Relaxed point defects in Al2CO (R-3m)

Each is one defect in a periodic cell, named by the atoms that it adds and removes. Nearby atoms may have rearranged, and its site needn't be the most stable one. Unless it was free, the lattice is the bulk crystal's, which may come from another functional.

Al in place of one O atom (Al49C24O23, charge -3), loosely relaxed in r2SCAN:
96
Lattice="-9.1875 -5.3044 0 -9.1875 5.3044 0 3.0625 -3.5363 -9.7519" pbc="T T T"
Al -4.58 -6.09 -9.746
Al -5.124 -1.329 -9.487
Al -1.004 -1.339 -9.502
O -9.03 -5.381 -8.83
O -6.19 -5.366 -8.811
O -3.057 -5.3 -8.845
O -7.858 -2.713 -8.829
O 1.728 -2.723 -8.823
O -13.787 -2.444 -8.804
O -10.714 -2.437 -8.81
O -9.125 -0.059 -8.815
O -6.288 -0.061 -8.826
O -12.245 -4.655 -8.746
O -5.24 -2.867 -8.637
O -0.885 -2.87 -8.641
Al -3.064 0.074 -7.054
Al -9.167 -5.312 -6.953
Al -3.06 -5.282 -6.989
Al -7.682 -2.687 -6.955
Al -13.762 -2.619 -6.952
Al -10.742 -2.617 -6.958
Al -6.142 -5.311 -6.932
Al -4.65 -2.7 -6.937
Al -1.47 -2.696 -6.94
Al 1.558 -2.685 -6.949
Al -9.167 -0.002 -6.931
Al -6.147 -0.005 -6.939
C -4.583 -0.884 -6.253
C -7.657 -6.218 -6.176
C -9.22 -3.541 -6.19
C -3.06 -3.525 -6.204
C -13.777 -0.856 -6.176
C -10.719 -0.856 -6.169
C -7.66 -0.916 -6.169
C -1.541 -0.881 -6.25
C -6.095 1.764 -6.169
C -6.173 -3.564 -6.103
C -12.25 -3.499 -6.127
C -9.139 1.74 -6.099
Al -3.062 -1.753 -4.966
Al -4.603 -4.456 -4.877
Al -10.727 -4.41 -4.924
Al -7.643 -4.437 -4.864
Al -15.311 -1.78 -4.851
Al -12.266 -1.768 -4.881
Al -9.19 -1.774 -4.88
Al -6.151 -1.777 -4.885
Al 0.042 -1.782 -4.88
Al -10.714 0.861 -4.88
Al -4.592 0.91 -4.891
Al -7.656 0.897 -4.836
C -9.18 -5.306 -3.628
C -6.125 -5.308 -3.62
C -10.71 -2.654 -3.606
C -7.663 -2.655 -3.602
C -4.596 -2.652 -3.643
C -1.535 -2.655 -3.635
C -13.761 -2.648 -3.614
C -12.252 -0.002 -3.612
C -9.196 -0.008 -3.582
C -6.128 -0.021 -3.622
C -3.053 -0.002 -3.643
C -7.675 2.653 -3.604
Al -1.518 -0.891 -2.867
Al -12.26 1.778 -2.852
Al -12.234 -3.545 -2.831
Al -9.185 -3.541 -2.829
Al -6.122 -3.526 -2.838
Al -16.822 -0.877 -2.774
Al -13.802 -0.876 -2.775
Al -10.736 -0.894 -2.832
Al -7.675 -0.892 -2.804
Al -4.571 -0.889 -2.843
Al -9.207 1.764 -2.814
Al -6.121 1.786 -2.694
O -11.968 -3.692 -0.957
O -9.178 -3.478 -0.97
O -6.123 -3.362 -0.973
O -7.858 -0.962 -0.957
O -4.381 -0.964 -0.986
O -10.782 -0.938 -0.966
O -1.471 -0.938 -0.986
O -16.838 -0.387 -1.025
O -13.789 -0.39 -1.026
O -12.262 1.835 -0.986
O -9.471 1.623 -0.946
Al -6.129 2.908 -0.388
Al -6.133 0.273 -0.323
Al -9.088 -5.229 -0.038
Al -10.605 -2.712 -0.028
Al -4.604 -2.548 -0.007
Al -9.386 -0.161 -0.027
Al -2.866 -0.164 -0.036
Al -12.353 0.084 -0.043
Al -15.311 0.299 -0.038
Al -10.837 2.599 -0.036

Al in place of one O atom (Al49C24O23, charge +2, atomic moments summing to 0.4 μB), loosely relaxed in r2SCAN:
96
Lattice="-9.1875 -5.3044 0 -9.1875 5.3044 0 3.0625 -3.5363 -9.7519" pbc="T T T"
Al -6.141 -8.802 -9.698
Al -7.651 -6.184 -9.724
Al -4.606 -6.189 -9.728
Al -10.676 -6.106 -9.706
Al -12.248 -3.481 -9.713
Al -9.172 -3.501 -9.73
Al -0.002 -3.532 -9.742
Al -10.719 -0.885 -9.748
Al -7.669 -0.875 -9.726
Al -4.632 -0.793 -9.689
O -4.586 -2.636 -8.858
O -9.175 -5.293 -8.792
O -6.146 -5.295 -8.813
O -3.073 -5.291 -8.814
O -7.676 -2.664 -8.808
O 1.541 -2.654 -8.766
O -13.782 -2.597 -8.754
O -10.724 -2.604 -8.78
O -1.531 -2.643 -8.836
O -9.199 0.001 -8.827
O -6.134 0.024 -8.784
O -3.034 0.072 -8.807
Al -6.131 -5.246 -6.989
Al -7.676 -2.674 -6.953
Al -4.575 -2.663 -6.979
Al -1.531 -2.668 -6.955
Al -9.252 -0.039 -7.006
Al -2.998 -0.019 -6.988
Al -9.179 -5.299 -6.923
Al -3.069 -5.298 -6.942
Al -10.722 -2.66 -6.921
Al 1.526 -2.656 -6.887
Al -13.776 -2.641 -6.885
Al -6.131 -0.013 -6.913
C -6.12 -3.515 -6.166
C -3.059 -3.539 -6.154
C -7.702 -0.913 -6.223
C -4.551 -0.904 -6.23
C -1.51 -0.903 -6.153
C -7.649 -6.169 -6.131
C -12.244 -3.555 -6.119
C -9.195 -3.545 -6.132
C -13.79 -0.85 -6.138
C -10.743 -0.894 -6.141
C -9.202 1.736 -6.139
C -6.123 1.767 -6.125
Al -8.007 0.575 -4.973
Al -4.265 0.595 -4.965
Al -4.562 -4.364 -4.851
Al -6.123 -1.825 -4.887
Al -3.028 -1.84 -4.856
Al -0.065 -1.746 -4.855
Al -15.304 -1.311 -4.939
Al -10.771 0.867 -4.851
Al -10.673 -4.433 -4.835
Al -7.689 -4.374 -4.832
Al -9.226 -1.845 -4.842
Al -12.2 -1.745 -4.846
Al -6.139 1.757 -4.204
C -6.129 -0.079 -3.721
C -9.185 -5.328 -3.559
C -10.731 -2.676 -3.56
C -7.673 -2.67 -3.57
C -4.582 -2.665 -3.577
C -1.518 -2.674 -3.573
C -12.255 -0.019 -3.567
C -6.128 -5.265 -3.528
C -9.214 -0.037 -3.54
C -3.04 -0.035 -3.543
C -13.849 -2.69 -3.349
C -7.586 2.609 -3.306
Al -9.196 -3.552 -2.75
Al -6.126 -3.507 -2.77
Al -10.737 -0.911 -2.761
Al -7.645 -0.9 -2.782
Al -4.609 -0.897 -2.786
Al -1.519 -0.912 -2.756
Al -12.245 1.755 -2.766
Al -12.241 -3.566 -2.747
Al -16.841 -0.856 -2.715
Al -13.785 -0.852 -2.726
Al -9.202 1.737 -2.744
Al -6.12 1.894 -1.956
O -12.19 -3.538 -0.879
O -9.2 -3.536 -0.879
O -6.13 -3.523 -0.897
O -7.718 -0.962 -0.92
O -4.548 -0.958 -0.924
O -10.724 -0.882 -0.901
O -1.532 -0.873 -0.888
O -13.727 -0.764 -0.869
O -12.244 1.774 -0.9
O -9.252 1.779 -0.878
O -16.886 -0.759 -0.85
Al -9.192 0.007 -0.007
Al -6.125 -0.045 -0.041

Al in place of one O atom (Al49C24O23, charge -2, atomic moments summing to 0.4 μB), loosely relaxed in r2SCAN:
96
Lattice="-9.1875 -5.3044 0 -9.1875 5.3044 0 3.0625 -3.5363 -9.7519" pbc="T T T"
Al -5.126 -1.308 -9.534
Al -1 -1.32 -9.533
O -3.062 -5.223 -8.883
O -9.019 -5.376 -8.833
O -6.175 -5.356 -8.817
O -7.829 -2.715 -8.83
O 1.705 -2.725 -8.817
O -13.785 -2.432 -8.793
O -10.717 -2.423 -8.805
O -9.138 -0.048 -8.826
O -6.291 -0.049 -8.834
O -12.243 -4.606 -8.697
O -5.107 -2.873 -8.703
O -1.001 -2.876 -8.69
Al -9.169 -5.31 -6.951
Al -3.061 -5.268 -6.994
Al -7.69 -2.678 -6.957
Al -4.645 -2.694 -6.951
Al -10.748 -2.613 -6.95
Al -3.064 0.095 -7.02
Al -6.138 -5.313 -6.928
Al -1.47 -2.691 -6.943
Al 1.566 -2.676 -6.938
Al -13.762 -2.611 -6.933
Al -9.171 0.003 -6.937
Al -6.144 0 -6.943
C -4.582 -0.881 -6.259
C -7.656 -6.212 -6.161
C -9.224 -3.539 -6.192
C -3.058 -3.516 -6.213
C -7.662 -0.907 -6.177
C -1.541 -0.88 -6.25
C -13.771 -0.849 -6.166
C -10.723 -0.849 -6.175
C -6.094 1.768 -6.151
C -6.171 -3.553 -6.132
C -12.254 -3.484 -6.093
C -9.138 1.75 -6.108
Al -3.06 -1.759 -4.972
Al -10.723 -4.406 -4.913
Al -7.644 -4.431 -4.87
Al -4.604 -4.447 -4.885
Al -12.256 -1.756 -4.871
Al -9.194 -1.775 -4.887
Al -6.148 -1.783 -4.902
Al 0.031 -1.777 -4.876
Al -10.715 0.863 -4.887
Al -4.594 0.906 -4.884
Al -15.313 -1.78 -4.823
Al -7.657 0.889 -4.848
C -4.596 -2.664 -3.652
C -9.186 -5.312 -3.624
C -6.126 -5.302 -3.624
C -10.709 -2.655 -3.602
C -7.665 -2.665 -3.615
C -1.534 -2.66 -3.64
C -12.248 -0.006 -3.61
C -9.195 -0.01 -3.595
C -6.129 -0.042 -3.642
C -3.056 -0.006 -3.642
C -13.783 -2.654 -3.545
C -7.659 2.647 -3.549
Al -4.571 -0.904 -2.865
Al -1.526 -0.897 -2.865
Al -12.259 1.774 -2.857
Al -12.23 -3.551 -2.825
Al -9.184 -3.544 -2.831
Al -6.124 -3.527 -2.838
Al -16.828 -0.857 -2.774
Al -13.799 -0.855 -2.775
Al -10.729 -0.896 -2.829
Al -7.678 -0.905 -2.834
Al -9.211 1.756 -2.816
Al -6.126 1.713 -2.682
O -11.967 -3.699 -0.951
O -9.171 -3.491 -0.964
O -6.125 -3.355 -0.963
O -7.809 -0.971 -0.973
O -4.44 -0.967 -0.993
O -10.766 -0.94 -0.964
O -1.489 -0.942 -0.986
O -16.806 -0.413 -1.003
O -13.822 -0.419 -1.004
O -9.473 1.62 -0.95
O -12.27 1.823 -0.983
Al -6.138 0.043 -0.37
Al -6.107 3.008 -0.328
Al -9.093 -5.25 -0.028
Al -10.598 -2.71 -0.028
Al -7.662 -2.569 -0.005
Al -4.59 -2.561 -0.016
Al -9.374 -0.151 -0.015
Al -2.878 -0.154 -0.025
Al -12.348 0.064 -0.036
Al -15.313 0.336 -0.003
Al -10.842 2.602 -0.039

Al in place of one C atom (Al49C23O24, charge -1), loosely relaxed in r2SCAN:
96
Lattice="-9.1875 -5.3044 0 -9.1875 5.3044 0 3.0625 -3.5363 -9.7519" pbc="T T T"
Al -6.126 -3.554 -9.75
Al -9.187 -3.534 -9.746
Al -10.702 -0.875 -9.75
Al -6.129 1.776 -9.216
O -13.435 -2.453 -8.903
O 1.167 -2.441 -8.901
O -6.123 -0.398 -8.916
O -9.225 -5.251 -8.83
O -6.126 -5.26 -8.819
O -3.029 -5.255 -8.843
O -10.658 -2.652 -8.829
O -7.68 -2.704 -8.83
O -4.568 -2.703 -8.84
O -1.596 -2.639 -8.838
O -9.23 -0.019 -8.82
O -3.026 -0.019 -8.825
Al -13.45 -2.459 -7.065
Al 1.191 -2.451 -7.059
Al -6.124 -0.375 -7.079
Al -3.027 -5.257 -6.954
Al -9.164 0.013 -6.951
Al -3.081 0.019 -6.951
Al -9.226 -5.256 -6.933
Al -6.128 -5.33 -6.947
Al -7.672 -2.708 -6.937
Al -4.57 -2.698 -6.946
Al -10.664 -2.643 -6.937
Al -1.582 -2.634 -6.942
Al -6.133 1.779 -6.65
C -6.12 -3.541 -6.166
C -10.716 -0.877 -6.176
C -1.539 -0.873 -6.161
C -7.707 -6.102 -6.109
C -12.157 -3.531 -6.113
C -9.188 -3.532 -6.125
C -3.056 -3.531 -6.145
C -7.697 -0.964 -6.129
C -4.547 -0.955 -6.132
C -13.734 -0.797 -6.13
C -9.282 1.772 -6.117
Al -4.569 -4.408 -4.892
Al -9.181 -1.797 -4.864
Al -6.121 -1.798 -4.859
Al -3.057 -1.776 -4.873
Al -15.331 -1.693 -4.874
Al -12.225 -1.742 -4.857
Al -7.714 0.844 -4.902
Al -10.734 0.891 -4.892
Al -4.54 0.855 -4.901
Al -10.701 -4.407 -4.849
Al -7.686 -4.419 -4.846
Al -0.032 -1.736 -4.815
C -6.137 -5.309 -3.571
C -4.58 -2.653 -3.601
C -13.796 -2.638 -3.639
C -12.239 0.003 -3.571
C -9.184 -0.018 -3.622
C -6.128 -0.008 -3.608
C -3.062 0.005 -3.575
C -7.67 2.667 -3.581
C -9.202 -5.3 -3.535
C -10.709 -2.652 -3.545
C -7.661 -2.674 -3.546
C -1.536 -2.632 -3.548
Al -6.131 1.771 -2.859
Al -12.281 -3.513 -2.83
Al -6.098 -3.534 -2.819
Al -13.782 -0.883 -2.819
Al -10.706 -0.879 -2.804
Al -7.655 -0.891 -2.816
Al -4.597 -0.885 -2.818
Al -9.191 1.742 -2.832
Al -12.248 1.772 -2.803
Al -9.192 -3.549 -2.723
Al -16.862 -0.876 -2.741
Al -1.538 -0.866 -2.732
O -12.385 -3.452 -1.004
O -5.993 -3.47 -0.995
O -9.188 1.617 -1.005
O -6.148 1.766 -0.957
O -13.785 -0.86 -0.941
O -10.73 -0.893 -0.931
O -7.643 -0.898 -0.94
O -4.589 -0.857 -0.941
O -12.23 1.765 -0.93
O -9.19 -3.503 -0.829
O -16.81 -0.898 -0.847
O -1.574 -0.893 -0.839
Al -7.646 2.604 -0.059
Al -13.803 -2.639 -0.008
Al -10.762 -2.615 -0.044
Al -7.618 -2.619 -0.044
Al -15.264 0.019 -0.047
Al -6.127 0.006 -0.007
Al -3.116 0.022 -0.043
Al -10.729 2.606 -0.049

Al in place of one C atom (Al49C23O24, charge -2, atomic moments summing to 0.5 μB), loosely relaxed in r2SCAN:
96
Lattice="-9.1875 -5.3044 0 -9.1875 5.3044 0 3.0625 -3.5363 -9.7519" pbc="T T T"
Al -1.529 -6.187 -9.749
Al -9.187 -3.534 -9.749
Al -6.129 -3.538 -9.747
O -13.389 -2.421 -8.9
O 1.13 -2.42 -8.893
O -6.123 -0.454 -8.909
O -9.214 -5.25 -8.828
O -3.04 -5.253 -8.843
O -6.131 -5.225 -8.79
O -10.662 -2.655 -8.829
O -7.689 -2.699 -8.828
O -4.563 -2.696 -8.842
O -1.591 -2.649 -8.838
O -9.259 -0.038 -8.796
O -2.989 -0.041 -8.798
Al -6.129 1.779 -8.791
Al -13.452 -2.459 -7.085
Al 1.194 -2.455 -7.074
Al -6.124 -0.374 -7.095
Al -3.031 -5.265 -6.964
Al -4.579 -2.692 -6.96
Al -1.574 -2.634 -6.953
Al -9.171 0.01 -6.951
Al -9.222 -5.265 -6.941
Al -6.13 -5.322 -6.942
Al -7.669 -2.701 -6.947
Al -10.673 -2.642 -6.947
Al -3.075 0.015 -6.95
Al -6.128 1.777 -6.445
C -6.12 -3.537 -6.17
C -3.06 -3.531 -6.162
C -10.718 -0.877 -6.175
C -1.536 -0.876 -6.156
C -7.703 -6.111 -6.106
C -12.169 -3.533 -6.123
C -9.19 -3.534 -6.137
C -7.695 -0.953 -6.132
C -4.552 -0.949 -6.135
C -13.738 -0.806 -6.132
C -9.274 1.767 -6.125
Al -10.703 -4.405 -4.854
Al -4.571 -4.408 -4.892
Al -9.186 -1.792 -4.874
Al -6.124 -1.793 -4.864
Al -3.062 -1.786 -4.88
Al -12.226 -1.744 -4.862
Al -10.741 0.898 -4.894
Al -7.682 -4.411 -4.849
Al -0.028 -1.745 -4.822
Al -15.323 -1.644 -4.819
Al -7.761 0.821 -4.841
Al -4.492 0.823 -4.843
C -6.125 -5.294 -3.585
C -7.65 -2.667 -3.584
C -4.573 -2.651 -3.604
C -13.793 -2.63 -3.614
C -10.719 -2.646 -3.585
C -1.538 -2.65 -3.587
C -12.24 0.007 -3.582
C -9.189 -0.026 -3.604
C -6.127 -0.016 -3.594
C -3.066 0.01 -3.586
C -7.678 2.656 -3.593
C -9.201 -5.299 -3.515
Al -6.133 1.768 -2.851
Al -12.27 -3.508 -2.828
Al -6.099 -3.526 -2.829
Al -13.773 -0.873 -2.803
Al -10.716 -0.883 -2.805
Al -7.652 -0.901 -2.804
Al -4.595 -0.891 -2.805
Al -1.558 -0.888 -2.751
Al -9.201 1.748 -2.828
Al -12.245 1.771 -2.802
Al -9.192 -3.515 -2.745
Al -16.843 -0.888 -2.745
O -12.373 -3.454 -1.012
O -5.993 -3.468 -1.013
O -9.19 -3.174 -0.972
O -16.534 -1.054 -0.974
O -1.848 -1.058 -0.976
O -9.198 1.617 -1.015
O -6.125 1.733 -0.959
O -13.745 -0.859 -0.939
O -10.749 -0.859 -0.936
O -7.63 -0.864 -0.939
O -4.626 -0.864 -0.94
O -12.252 1.733 -0.935
Al -10.734 -2.604 -0.069
Al -7.648 -2.605 -0.07
Al -15.266 -0.007 -0.072
Al -3.109 -0.009 -0.068
Al -10.753 2.622 -0.075
Al -7.623 2.62 -0.086
Al -13.787 -2.648 -0.007
Al -6.127 0.006 -0.013

One Al vacancy (Al107C54O54, charge -3), relaxed in r2SCAN:
215
Lattice="-3.0625 -8.8407 -9.7519 -1.5312 -9.7247 9.7519 -9.1875 10.6088 0" pbc="T T T"
O -4.873 -7.796 -8.777
O -6.153 -5.262 -8.833
O -7.64 -2.657 -8.82
Al -4.609 -7.95 -6.998
Al -6.115 -5.305 -6.955
Al -10.715 -2.647 -6.96
Al -12.252 -0.02 -6.997
Al -10.707 2.658 -7.003
Al -3.062 -5.294 -6.933
Al -7.649 -2.651 -6.941
Al -9.179 -0.006 -6.935
C -3.064 -8.843 -6.211
C -7.649 -6.191 -6.177
C -4.59 -6.186 -6.15
C -9.184 -3.534 -6.172
C -6.119 -3.538 -6.16
C -10.714 -0.886 -6.151
C -9.186 1.764 -6.155
C -10.721 4.422 -6.157
C -6.129 -8.846 -6.149
C -7.647 -0.888 -6.15
Al -4.59 -9.725 -4.904
Al -9.187 -7.077 -4.883
Al -6.115 -7.08 -4.891
Al -3.062 -7.079 -4.908
Al -10.723 -4.417 -4.884
Al -7.651 -4.424 -4.881
Al -4.588 -4.425 -4.868
Al -1.532 -4.421 -4.876
Al -12.252 -1.764 -4.887
Al -9.193 -1.767 -4.877
Al -6.12 -1.765 -4.867
Al -10.727 0.888 -4.909
Al -7.661 0.887 -4.878
Al -9.199 3.534 -4.898
C -4.595 -13.267 -3.575
C -6.13 -10.614 -3.571
C -3.065 -10.61 -3.587
C -7.656 -7.958 -3.582
C -4.593 -7.961 -3.588
C -12.244 -5.301 -3.604
C -9.175 -5.299 -3.606
C -6.119 -5.304 -3.581
C -3.062 -5.302 -3.576
C -10.717 -2.653 -3.582
C -7.65 -2.652 -3.582
C -4.589 -2.648 -3.571
C -9.185 -0.003 -3.576
C -6.123 0.001 -3.58
C -10.724 2.646 -3.595
C -7.66 2.649 -3.591
C -9.19 5.294 -3.602
Al -7.663 -11.495 -2.799
Al -4.595 -11.493 -2.806
Al -9.192 -8.836 -2.794
Al -6.122 -8.844 -2.809
Al -3.064 -8.844 -2.816
Al -10.708 -6.181 -2.823
Al -7.652 -6.187 -2.814
Al -4.588 -6.193 -2.811
Al -12.247 -3.539 -2.797
Al -9.182 -3.537 -2.812
Al -6.12 -3.536 -2.802
Al -3.056 -3.535 -2.791
Al -10.72 -0.882 -2.812
Al -7.654 -0.883 -2.806
Al -4.589 -0.878 -2.79
Al -9.194 1.766 -2.817
Al -6.128 1.771 -2.811
Al -10.721 4.414 -2.818
Al -7.662 4.416 -2.817
O -4.593 -16.472 -0.975
O -10.658 -6.153 -0.975
O -1.812 -1.045 -0.971
O -3.122 1.802 -0.969
O -9.189 7.003 -0.97
O -6.147 -14.094 -0.914
O -7.656 -11.49 -0.914
O -4.592 -11.483 -0.916
O -9.135 -8.846 -0.917
O -6.114 -8.84 -0.918
O -3.063 -8.845 -0.922
O -7.635 -6.177 -0.933
O -4.594 -6.198 -0.92
O -3.094 -3.578 -0.913
O -12.229 -3.481 -0.917
O -9.168 -3.521 -0.931
O -6.126 -3.537 -0.918
O -10.717 -0.875 -0.92
O -7.661 -0.883 -0.919
O -4.648 -0.89 -0.913
O -9.194 1.764 -0.927
O -6.147 1.773 -0.932
O -10.721 4.393 -0.934
O -7.663 4.398 -0.936
Al -6.095 -15.964 0.001
Al -7.655 -13.265 0.005
Al -4.594 -13.274 0.009
Al -9.201 -10.604 0.006
Al -6.128 -10.612 0.007
Al -3.064 -10.611 0.005
Al -10.779 -7.957 -0.002
Al -7.664 -7.957 -0.001
Al -4.594 -7.958 0.003
Al -12.281 -5.355 0
Al -9.201 -5.312 -0.009
Al -6.127 -5.304 -0.002
Al -3.059 -5.299 -0.002
Al -10.723 -2.658 0.002
Al -7.655 -2.654 0.002
Al -4.582 -2.645 0.009
Al -1.503 -2.601 0.001
Al -9.188 0.001 -0.002
Al -6.119 0 0.001
Al -3.003 0.001 0.002
Al -4.582 2.647 -0.006
Al -10.718 2.655 -0.005
Al -7.654 2.655 -0.007
Al -9.188 5.317 -0.009
Al -6.127 5.308 -0.005
Al -7.688 8.008 -0.001
O -6.119 -12.355 0.936
O -3.061 -12.35 0.934
O -7.635 -9.73 0.932
O -4.588 -9.721 0.927
O -9.135 -7.067 0.914
O -6.122 -7.074 0.919
O -3.065 -7.082 0.92
O -1.554 -4.475 0.917
O -10.688 -4.379 0.913
O -7.656 -4.42 0.917
O -4.615 -4.436 0.931
O -9.189 -1.759 0.921
O -6.147 -1.78 0.933
O -10.719 0.888 0.922
O -7.668 0.883 0.918
O -4.648 0.89 0.917
O -9.19 3.526 0.916
O -6.126 3.533 0.914
O -7.635 6.137 0.914
O -4.592 -14.96 0.97
O -10.66 -9.76 0.969
O -11.97 -6.912 0.971
O -3.124 -1.805 0.974
O -9.189 8.515 0.976
Al -6.12 -12.373 2.817
Al -3.062 -12.37 2.818
Al -7.654 -9.728 2.811
Al -4.589 -9.723 2.817
Al -9.193 -7.079 2.79
Al -6.128 -7.073 2.806
Al -3.062 -7.075 2.812
Al -10.726 -4.422 2.791
Al -7.662 -4.421 2.802
Al -4.6 -4.42 2.812
Al -1.535 -4.418 2.797
Al -9.195 -1.764 2.811
Al -6.131 -1.77 2.814
Al -3.074 -1.776 2.823
Al -10.718 0.887 2.816
Al -7.66 0.887 2.809
Al -4.59 0.879 2.795
Al -9.187 3.536 2.806
Al -6.119 3.538 2.799
C -4.593 -13.251 3.602
C -6.122 -10.606 3.591
C -3.058 -10.603 3.595
C -7.66 -7.958 3.58
C -4.597 -7.954 3.577
C -9.193 -5.309 3.571
C -6.132 -5.305 3.582
C -3.065 -5.304 3.582
C -10.721 -2.655 3.576
C -7.663 -2.653 3.581
C -4.607 -2.658 3.605
C -1.538 -2.656 3.604
C -9.189 0.004 3.588
C -6.126 0.001 3.582
C -10.717 2.653 3.588
C -7.652 2.657 3.571
C -9.187 5.31 3.575
Al -4.584 -11.491 4.898
Al -6.121 -8.844 4.879
Al -3.055 -8.845 4.909
Al -7.662 -6.192 4.867
Al -4.589 -6.19 4.877
Al -1.53 -6.193 4.887
Al -9.195 -3.533 4.868
Al -6.131 -3.533 4.881
Al -3.059 -3.54 4.884
Al -10.72 -0.878 4.908
Al -7.667 -0.877 4.891
Al -4.595 -0.881 4.883
Al -9.192 1.768 4.904
C -6.135 -7.069 6.15
C -7.653 0.888 6.149
C -3.061 -12.379 6.157
C -4.596 -9.721 6.155
C -3.068 -7.071 6.151
C -7.663 -4.419 6.16
C -4.598 -4.423 6.172
C -9.192 -1.771 6.15
C -6.133 -1.766 6.177
C -10.718 0.886 6.211
Al -4.603 -7.951 6.934
Al -6.134 -5.306 6.941
Al -10.72 -2.663 6.934
Al -3.075 -10.615 7.003
Al -1.53 -7.938 6.997
Al -3.067 -5.31 6.96
Al -7.667 -2.652 6.956
Al -9.173 -0.007 6.998
O -6.142 -5.3 8.821
O -7.628 -2.695 8.833
O -8.909 -0.161 8.777
